Relaxed structures: La2AgAs2O

A uniaxial stress strained La2AgAs2O along [001]. Positive strain is tensile. Indices refer to the conventional cell of the ordered crystal (C2/m). The atoms and the rest of the lattice relaxed, so that the only stress is the imposed one.

La2AgAs2O (C2/m), relaxed in HSE06 (VASP):
{"group": "C2/m", "cell": {"a": 15.395, "b": 4.387, "c": 11.035, "beta": 133.89}, "sites": [["Ag", "4i", 0.1356, 0.5, 0.8916], ["As", "4i", 0.0398, 0.5, 0.4351], ["As", "4i", 0.1473, 0, 0.0403], ["La", "4i", 0.1288, 0, 0.3119], ["La", "4i", 0.1776, 0, 0.7114], ["O", "4i", 0.2182, 0.5, 0.3752]]}

La2AgAs2O (C2/m), relaxed in r2SCAN (VASP):
{"group": "C2/m", "cell": {"a": 15.362, "b": 4.411, "c": 10.952, "beta": 133.42}, "sites": [["Ag", "4i", 0.1286, 0.5, 0.8872], ["As", "4i", 0.0424, 0.5, 0.4376], ["As", "4i", 0.1486, 0, 0.0388], ["La", "4i", 0.1295, 0, 0.3119], ["La", "4i", 0.1768, 0, 0.7144], ["O", "4i", 0.2187, 0.5, 0.3743]]}

La2AgAs2O (C2/m), -0.8% uniaxial strain along [001], relaxed in HSE06 (VASP):
{"group": "C2/m", "cell": {"a": 15.336, "b": 4.4, "c": 10.948, "beta": 133.52}, "sites": [["Ag", "4i", 0.1325, 0.5, 0.8899], ["As", "4i", 0.0414, 0.5, 0.4365], ["As", "4i", 0.1484, 0, 0.0404], ["La", "4i", 0.1296, 0, 0.3122], ["La", "4i", 0.1769, 0, 0.7126], ["O", "4i", 0.2186, 0.5, 0.3751]]}

La2AgAs2O (C2/m), -0.8% uniaxial strain along [001], relaxed in PBEsol (VASP):
{"group": "C2/m", "cell": {"a": 14.974, "b": 4.398, "c": 10.702, "beta": 132.79}, "sites": [["Ag", "4i", 0.1251, 0.5, 0.8854], ["As", "4i", 0.0464, 0.5, 0.4401], ["As", "4i", 0.1502, 0, 0.0377], ["La", "4i", 0.1309, 0, 0.313], ["La", "4i", 0.1738, 0, 0.7157], ["O", "4i", 0.2189, 0.5, 0.3737]]}

La2AgAs2O (C2/m), -0.8% uniaxial strain along [001], relaxed in r2SCAN (VASP):
{"group": "C2/m", "cell": {"a": 15.316, "b": 4.424, "c": 10.865, "beta": 133.04}, "sites": [["Ag", "4i", 0.1244, 0.5, 0.8852], ["As", "4i", 0.044, 0.5, 0.4393], ["As", "4i", 0.1498, 0, 0.0387], ["La", "4i", 0.1305, 0, 0.3124], ["La", "4i", 0.1762, 0, 0.716], ["O", "4i", 0.2191, 0.5, 0.3741]]}

La2AgAs2O (C2/m), +0.8% uniaxial strain along [001], relaxed in HSE06 (VASP):
{"group": "C2/m", "cell": {"a": 15.451, "b": 4.374, "c": 11.073, "beta": 133.97}, "sites": [["Ag", "4i", 0.2452, 0.5, 0.1069], ["As", "4i", 0.1045, 0, 0.566], ["As", "4i", 0.1062, 0, 0.9599], ["La", "4i", 0.0323, 0.5, 0.7106], ["La", "4i", 0.1836, 0, 0.3118], ["O", "4i", 0.1574, 0.5, 0.3754]]}

La2AgAs2O (C2/m), +0.8% uniaxial strain along [001], relaxed in PBEsol (VASP):
{"group": "C2/m", "cell": {"a": 15.077, "b": 4.37, "c": 10.874, "beta": 133.49}, "sites": [["Ag", "4i", 0.1315, 0.5, 0.8886], ["As", "4i", 0.0433, 0.5, 0.437], ["As", "4i", 0.1477, 0, 0.0376], ["La", "4i", 0.1296, 0, 0.3127], ["La", "4i", 0.1751, 0, 0.7133], ["O", "4i", 0.2184, 0.5, 0.3743]]}

La2AgAs2O (C2/m), +0.8% uniaxial strain along [001], relaxed in r2SCAN (VASP):
{"group": "C2/m", "cell": {"a": 15.418, "b": 4.398, "c": 11.041, "beta": 133.79}, "sites": [["Ag", "4i", 0.1324, 0.5, 0.8893], ["As", "4i", 0.0407, 0.5, 0.4359], ["As", "4i", 0.1474, 0, 0.0388], ["La", "4i", 0.1287, 0, 0.3116], ["La", "4i", 0.1775, 0, 0.713], ["O", "4i", 0.2183, 0.5, 0.3746]]}

La2AgAs2O (C2/m), +1.6% uniaxial strain along [001], relaxed in HSE06 (VASP):
{"group": "C2/m", "cell": {"a": 15.513, "b": 4.363, "c": 11.052, "beta": 133.73}, "sites": [["Ag", "4i", 0.2461, 0.5, 0.1056], ["As", "4i", 0.1043, 0, 0.5669], ["As", "4i", 0.1056, 0, 0.9602], ["La", "4i", 0.031, 0.5, 0.71], ["La", "4i", 0.1841, 0, 0.3118], ["O", "4i", 0.1578, 0.5, 0.3755]]}

La2AgAs2O (C2/m), +1.6% uniaxial strain along [001], relaxed in PBEsol (VASP):
{"group": "C2/m", "cell": {"a": 15.135, "b": 4.357, "c": 10.93, "beta": 133.66}, "sites": [["Ag", "4i", 0.2441, 0.5, 0.1098], ["As", "4i", 0.1062, 0, 0.5644], ["As", "4i", 0.1091, 0, 0.9625], ["La", "4i", 0.0365, 0.5, 0.7123], ["La", "4i", 0.1837, 0, 0.3127], ["O", "4i", 0.1564, 0.5, 0.3746]]}

La2AgAs2O (C2/m), +1.6% uniaxial strain along [001], relaxed in r2SCAN (VASP):
{"group": "C2/m", "cell": {"a": 15.476, "b": 4.386, "c": 11.11, "beta": 134.05}, "sites": [["Ag", "4i", 0.2446, 0.5, 0.1088], ["As", "4i", 0.1048, 0, 0.5656], ["As", "4i", 0.1077, 0, 0.9614], ["La", "4i", 0.0337, 0.5, 0.7118], ["La", "4i", 0.1835, 0, 0.3114], ["O", "4i", 0.1567, 0.5, 0.3748]]}

La2AgAs2O (C2/m), +1.6% uniaxial strain along [001], other dimensions held, relaxed in HSE06 (VASP):
{"group": "C2/m", "cell": {"a": 15.511, "b": 4.387, "c": 11.1, "beta": 133.74}, "sites": [["Ag", "4i", 0.2458, 0.5, 0.1061], ["As", "4i", 0.1043, 0, 0.5665], ["As", "4i", 0.106, 0, 0.9599], ["La", "4i", 0.0314, 0.5, 0.7104], ["La", "4i", 0.1843, 0, 0.3127], ["O", "4i", 0.1579, 0.5, 0.376]]}

La2AgAs2O (C2/m), +1.6% uniaxial strain along [001], other dimensions held, relaxed in PBEsol (VASP):
{"group": "C2/m", "cell": {"a": 15.136, "b": 4.384, "c": 10.961, "beta": 133.6}, "sites": [["Ag", "4i", 0.1332, 0.5, 0.8894], ["As", "4i", 0.0424, 0.5, 0.4362], ["As", "4i", 0.1474, 0, 0.0375], ["La", "4i", 0.1298, 0, 0.3136], ["La", "4i", 0.1758, 0, 0.7129], ["O", "4i", 0.2185, 0.5, 0.375]]}

La2AgAs2O (C2/m), +1.6% uniaxial strain along [001], other dimensions held, relaxed in r2SCAN (VASP):
{"group": "C2/m", "cell": {"a": 15.479, "b": 4.411, "c": 11.128, "beta": 133.87}, "sites": [["Ag", "4i", 0.1343, 0.5, 0.8902], ["As", "4i", 0.0398, 0.5, 0.435], ["As", "4i", 0.1472, 0, 0.0389], ["La", "4i", 0.1288, 0, 0.3126], ["La", "4i", 0.1782, 0, 0.7127], ["O", "4i", 0.2185, 0.5, 0.3752]]}
